Relaxed structures: I-42d CdSnAs2(100) on Fd-3m ZnGa2O4(100)

1 cell of CdSnAs2(100) on 2 of ZnGa2O4(100), with [010] along [011]; the film is strained by −1.8% and −3.9% in the plane and +3.4% along its normal. The learned potential PET-MAD placed the film on the substrate, for up to three pairs of terminations. DFT then relaxed up to 6 Å on each side of the interface, with the rest of the substrate held and the rest of the film rigid, and the same atoms of each slab alone.

The interface (32 As, 16 Cd, 36 Ga, 72 O, 16 Sn and 18 Zn atoms), relaxed in r2SCAN+rVV10:
190
Lattice="5.8848 0 0 0 11.7696 0 0 0 60.48" pbc="T T F"
O 1.332 3.342 7.806
O 1.332 9.227 7.806
O 4.409 5.254 8.194
O 4.409 11.139 8.194
Ga 5.814 4.226 8.277
Ga 5.814 10.111 8.277
Zn 2.412 2.984 9.273
Zn 2.412 8.868 9.273
Ga 4.343 5.882 9.995
Ga 4.343 11.767 9.995
O 5.83 1.241 10.123
O 5.83 7.126 10.123
O 2.846 1.336 10.212
O 0.041 4.487 10.21
O 2.846 7.221 10.212
O 0.041 10.371 10.21
O 2.821 4.586 10.349
O 2.821 10.471 10.349
Ga 1.335 0.024 10.439
Ga 1.335 5.909 10.439
Zn 5.871 2.815 11.276
Zn 5.871 8.7 11.276
O 4.246 0.009 12.155
O 4.246 5.894 12.155
O 1.597 0.03 12.317
Ga 2.969 1.47 12.306
Ga 2.954 4.426 12.307
O 1.597 5.915 12.317
Ga 2.969 7.355 12.306
Ga 2.954 10.311 12.307
O 1.618 2.926 12.391
O 4.271 2.94 12.391
O 1.618 8.811 12.391
O 4.271 8.825 12.391
Zn 5.804 0 13.351
Zn 5.804 5.884 13.351
O 2.942 1.605 14.286
O 2.942 4.279 14.286
O 2.942 7.49 14.286
O 2.942 10.164 14.286
Ga 1.471 2.942 14.381
Ga 4.414 2.942 14.381
Ga 1.471 8.827 14.381
Ga 4.414 8.827 14.381
O 0 1.605 14.476
O 0 4.279 14.476
O 0 7.49 14.476
O 0 10.164 14.476
Zn 2.942 0 15.421
Zn 2.942 5.885 15.421
O 1.337 2.942 16.367
O 4.548 2.942 16.367
O 1.337 8.827 16.367
O 4.548 8.827 16.367
Ga 0 1.471 16.462
Ga 0 4.414 16.462
Ga 0 7.356 16.462
Ga 0 10.298 16.462
O 1.337 0 16.557
O 4.548 0 16.557
O 1.337 5.885 16.557
O 4.548 5.885 16.557
Zn 2.942 2.942 17.502
Zn 2.942 8.827 17.502
O 0 1.337 18.447
O 0 4.548 18.447
O 0 7.222 18.447
O 0 10.433 18.447
Ga 1.471 0 18.542
Ga 4.414 0 18.542
Ga 1.471 5.885 18.542
Ga 4.414 5.885 18.542
O 2.942 1.337 18.637
O 2.942 4.548 18.637
O 2.942 7.222 18.637
O 2.942 10.433 18.637
Zn 0 2.942 19.583
Zn 0 8.827 19.583
O 1.605 0 20.528
O 4.279 0 20.528
O 1.605 5.885 20.528
O 4.279 5.885 20.528
Ga 2.942 1.471 20.623
Ga 2.942 4.414 20.623
Ga 2.942 7.356 20.623
Ga 2.942 10.298 20.623
O 1.605 2.942 20.718
O 4.279 2.942 20.718
O 1.605 8.827 20.718
O 4.279 8.827 20.718
Zn 5.883 5.837 21.646
Zn 0.003 11.691 21.658
O 2.947 1.625 22.6
O 2.933 4.284 22.622
O 2.945 7.495 22.627
O 2.953 10.149 22.608
O 5.875 1.606 22.689
Ga 1.454 2.965 22.672
Ga 4.406 2.954 22.682
O 0.012 7.481 22.711
Ga 1.475 8.843 22.739
Ga 4.432 8.847 22.693
O 5.859 4.257 22.826
O 0.019 10.138 22.856
Zn 3.056 11.755 23.692
Zn 2.989 5.885 23.786
Ga 0.033 1.332 24.573
O 1.279 2.872 24.629
Ga 5.827 7.249 24.597
O 4.54 2.847 24.746
O 4.563 8.736 24.696
O 4.639 0.007 24.803
O 1.465 0.052 24.847
O 1.286 8.723 24.764
Ga 5.825 4.354 24.888
O 4.608 5.834 24.853
O 1.311 5.878 24.912
Ga 5.814 10.263 25.032
Zn 2.902 2.491 25.642
Zn 2.969 8.449 25.839
Ga 1.879 11.616 26.745
O 0.383 4.298 26.822
Ga 1.354 5.872 26.847
O 0.279 10.72 26.844
O 2.212 1.615 27.135
O 2.778 6.913 27.117
As 3.358 10.026 27.614
As 5.693 7.431 28.161
Sn 4.852 4.54 28.424
Cd 5.427 10.782 28.925
Sn 2.214 8.192 29.005
Cd 2.483 2.466 29.098
As 4.193 6.823 30.094
As 0.893 4.11 30.292
As 4.178 0.968 30.409
As 1.044 9.777 30.766
Sn 5.541 2.546 31.988
Cd 2.498 5.39 31.988
Sn 2.594 11.378 32.01
Cd 5.299 8.223 32.059
As 1.105 1.065 33.535
As 4.051 4.009 33.585
As 1.107 6.952 33.631
As 4.044 9.891 33.582
Cd 2.576 2.512 35.165
Sn 5.521 5.463 35.164
Sn 2.576 8.437 35.165
Cd 5.519 11.383 35.165
As 1.102 4.007 36.748
As 4.047 6.949 36.7
As 4.05 1.067 36.796
As 1.109 9.894 36.75
Sn 5.518 2.552 38.331
Cd 2.577 5.498 38.331
Cd 5.519 8.397 38.33
Sn 2.578 11.348 38.33
As 1.105 1.065 39.866
As 4.051 4.009 39.916
As 4.044 9.891 39.913
As 1.107 6.952 39.962
Cd 2.576 2.512 41.496
Sn 5.521 5.463 41.495
Sn 2.576 8.437 41.496
Cd 5.519 11.383 41.496
As 4.047 6.949 43.031
As 4.05 1.067 43.127
As 1.102 4.007 43.079
As 1.109 9.894 43.081
Sn 5.518 2.552 44.662
Cd 2.577 5.498 44.662
Cd 5.519 8.397 44.662
Sn 2.578 11.348 44.661
As 1.105 1.065 46.197
As 4.051 4.009 46.247
As 4.044 9.891 46.245
As 1.107 6.952 46.293
Cd 2.508 2.577 47.837
Sn 5.497 5.509 47.833
Cd 5.596 11.332 47.759
Sn 2.528 8.434 47.87
As 4.144 1.079 49.234
As 0.994 4.04 49.436
As 4.024 6.956 49.482
As 1.241 10.053 49.467
Cd 4.956 9.178 50.578
Cd 2.991 4.909 50.835
Sn 5.597 2.344 50.976
Sn 3.048 11.278 50.98
As 1.836 1.403 52.5
As 3.612 3.126 52.642

The strained slab of I-42d CdSnAs2(100) alone (32 As, 16 Cd and 16 Sn atoms), relaxed in r2SCAN+rVV10:
64
Lattice="5.8848 0 0 0 11.7696 0 0 0 40.32" pbc="T T F"
As 4.421 9.069 7.462
As 0.323 7.352 7.597
Sn 4.996 5.437 9.105
Sn 2.438 8.278 9.127
Cd 5.037 10.84 9.268
Cd 3.083 3.347 9.473
As 4.021 1.13 10.599
As 0.914 4.197 10.61
As 1.172 9.991 10.653
As 3.885 6.994 10.851
Sn 5.511 2.597 12.218
Cd 5.529 8.508 12.218
Sn 2.554 11.464 12.25
Cd 2.422 5.482 12.317
As 1.053 1.123 13.781
As 4 4.067 13.831
As 3.993 9.95 13.828
As 1.056 7.01 13.877
Cd 2.525 2.571 15.411
Sn 5.47 5.522 15.41
Sn 2.525 8.495 15.411
Cd 5.468 11.441 15.411
As 3.996 7.008 16.946
As 3.998 1.125 17.042
As 1.051 4.065 16.994
As 1.058 9.952 16.996
Sn 5.467 2.611 18.577
Cd 2.525 5.556 18.577
Cd 5.467 8.455 18.576
Sn 2.527 11.406 18.576
As 1.053 1.123 20.112
As 4 4.067 20.162
As 1.056 7.01 20.208
As 3.993 9.95 20.16
Cd 2.525 2.571 21.742
Sn 5.47 5.522 21.741
Sn 2.525 8.495 21.742
Cd 5.468 11.441 21.742
As 1.051 4.065 23.325
As 3.996 7.008 23.277
As 1.058 9.952 23.328
As 3.998 1.125 23.373
Sn 5.467 2.611 24.908
Cd 2.525 5.556 24.908
Cd 5.467 8.455 24.908
Sn 2.527 11.406 24.907
As 1.053 1.123 26.443
As 4 4.067 26.493
As 1.056 7.01 26.539
As 3.993 9.95 26.491
Cd 5.545 11.391 28.005
Cd 2.457 2.635 28.083
Sn 5.446 5.567 28.079
Sn 2.477 8.492 28.116
As 4.093 1.137 29.48
As 0.943 4.098 29.682
As 3.973 7.014 29.728
As 1.19 10.111 29.713
Cd 4.904 9.236 30.824
Cd 2.94 4.967 31.081
Sn 5.546 2.402 31.222
Sn 2.997 11.336 31.226
As 1.785 1.461 32.746
As 3.561 3.184 32.888

The interface (32 As, 16 Cd, 36 Ga, 72 O, 16 Sn and 18 Zn atoms), relaxed in r2SCAN+rVV10:
190
Lattice="5.8848 0 0 0 11.7696 0 0 0 60.48" pbc="T T F"
O 1.43 2.676 7.827
O 4.224 3.878 7.846
O 1.43 8.561 7.827
O 4.224 9.763 7.846
Ga 5.842 3.439 8.189
Ga 5.842 9.323 8.189
Zn 2.922 2.997 8.882
Zn 2.922 8.882 8.882
O 0.058 4.543 9.936
O 0.058 10.428 9.936
O 5.827 1.24 9.984
O 5.827 7.125 9.984
O 2.95 1.308 10.109
Ga 4.431 5.833 10.133
O 2.95 7.192 10.109
Ga 4.431 11.718 10.133
Ga 1.42 0.058 10.187
O 2.896 4.616 10.191
Ga 1.42 5.943 10.187
O 2.896 10.501 10.191
Zn 0.006 2.873 11.113
Zn 0.006 8.758 11.113
O 1.605 0.027 12.121
Ga 2.963 1.48 12.145
O 1.605 5.912 12.121
O 4.273 5.873 12.092
Ga 2.963 7.365 12.145
O 4.273 11.758 12.092
O 1.61 2.937 12.242
O 4.279 2.945 12.239
Ga 2.927 4.418 12.164
O 1.61 8.822 12.242
O 4.279 8.83 12.239
Ga 2.927 10.302 12.164
Zn 5.872 0.001 13.228
Zn 5.872 5.886 13.228
O 2.942 1.605 14.14
O 2.942 4.279 14.14
O 2.942 7.49 14.14
O 2.942 10.164 14.14
Ga 1.471 2.942 14.235
Ga 4.414 2.942 14.235
Ga 1.471 8.827 14.235
Ga 4.414 8.827 14.235
O 0 1.605 14.33
O 0 4.279 14.33
O 0 7.49 14.33
O 0 10.164 14.33
Zn 2.942 0 15.275
Zn 2.942 5.885 15.275
O 1.337 2.942 16.221
O 4.548 2.942 16.221
O 1.337 8.827 16.221
O 4.548 8.827 16.221
Ga 0 1.471 16.316
Ga 0 4.414 16.316
Ga 0 7.356 16.316
Ga 0 10.298 16.316
O 1.337 0 16.411
O 4.548 0 16.411
O 1.337 5.885 16.411
O 4.548 5.885 16.411
Zn 2.942 2.942 17.356
Zn 2.942 8.827 17.356
O 0 1.337 18.301
O 0 4.548 18.301
O 0 7.222 18.301
O 0 10.433 18.301
Ga 1.471 0 18.396
Ga 4.414 0 18.396
Ga 1.471 5.885 18.396
Ga 4.414 5.885 18.396
O 2.942 1.337 18.491
O 2.942 4.548 18.491
O 2.942 7.222 18.491
O 2.942 10.433 18.491
Zn 0 2.942 19.437
Zn 0 8.827 19.437
O 1.605 0 20.382
O 4.279 0 20.382
O 1.605 5.885 20.382
O 4.279 5.885 20.382
Ga 2.942 1.471 20.477
Ga 2.942 4.414 20.477
Ga 2.942 7.356 20.477
Ga 2.942 10.298 20.477
O 1.605 2.942 20.572
O 4.279 2.942 20.572
O 1.605 8.827 20.572
O 4.279 8.827 20.572
Zn 5.884 0.015 21.482
Zn 0.002 5.935 21.52
O 2.937 1.607 22.48
Ga 1.475 2.934 22.549
O 2.938 4.277 22.471
O 2.96 7.487 22.472
Ga 4.435 8.821 22.54
O 2.956 10.169 22.461
O 5.87 1.627 22.616
Ga 4.393 2.956 22.553
O 0.01 4.266 22.579
Ga 1.485 8.809 22.561
O 0.029 10.173 22.575
O 0.019 7.506 22.681
Zn 3.04 5.887 23.628
Zn 2.999 11.762 23.653
Ga 5.811 1.461 24.546
Ga 0.01 4.483 24.49
O 1.328 8.898 24.528
O 4.584 8.912 24.514
Ga 0.014 10.385 24.487
O 1.251 2.947 24.569
O 4.541 2.987 24.604
O 4.646 0.002 24.692
O 4.68 5.87 24.665
O 1.339 0.05 24.803
O 1.405 5.852 24.786
Ga 5.839 7.392 24.779
Zn 2.991 8.764 25.609
Zn 2.87 2.977 25.804
Ga 1.972 5.981 26.64
O 3.312 7.197 26.72
Ga 1.78 0.091 26.751
O 3.021 1.415 26.861
O 2.614 10.139 26.925
O 2.218 4.261 27.125
As 0.239 7.56 27.347
As 1.724 9.329 28.346
Sn 3.876 7.822 28.807
Sn 5.855 11.604 28.837
Cd 3.738 1.667 28.921
Cd 1.319 4.265 29.119
As 2.306 6.356 30.347
As 1.974 0.514 30.447
As 5.075 3.445 30.372
As 5.117 9.501 30.411
Cd 0.752 7.964 31.916
Sn 0.702 2.057 32.02
Sn 3.712 4.999 32.014
Cd 3.608 10.865 32
As 2.183 3.542 33.526
As 5.13 0.597 33.576
As 5.122 6.485 33.574
As 2.185 9.425 33.622
Cd 3.655 2.094 35.156
Cd 0.713 4.993 35.157
Sn 3.654 7.939 35.157
Sn 0.714 10.913 35.156
As 2.18 0.6 36.739
As 2.187 6.482 36.742
As 5.125 9.427 36.692
As 5.128 3.54 36.788
Sn 0.712 2.054 38.322
Sn 3.657 5.028 38.321
Cd 0.712 7.979 38.322
Cd 3.655 10.878 38.322
As 5.13 0.597 39.907
As 2.183 3.542 39.857
As 5.122 6.485 39.905
As 2.185 9.425 39.953
Cd 3.655 2.094 41.488
Cd 0.713 4.993 41.488
Sn 3.654 7.939 41.488
Sn 0.714 10.913 41.487
As 5.125 9.427 43.023
As 2.18 0.6 43.071
As 5.128 3.54 43.119
As 2.187 6.482 43.073
Sn 0.712 2.054 44.653
Sn 3.657 5.028 44.652
Cd 0.712 7.979 44.653
Cd 3.655 10.878 44.653
As 5.13 0.597 46.239
As 2.183 3.542 46.188
As 5.122 6.485 46.236
As 2.185 9.425 46.284
Cd 3.587 2.03 47.828
Cd 0.789 5.044 47.751
Sn 0.69 10.867 47.825
Sn 3.606 7.942 47.861
As 5.222 3.528 49.225
As 2.072 0.567 49.428
As 2.319 6.324 49.458
As 5.102 9.42 49.474
Cd 0.149 7.199 50.57
Cd 4.069 11.467 50.827
Sn 0.791 2.263 50.968
Sn 4.127 5.098 50.972
As 2.914 3.204 52.492
As 4.691 1.481 52.633
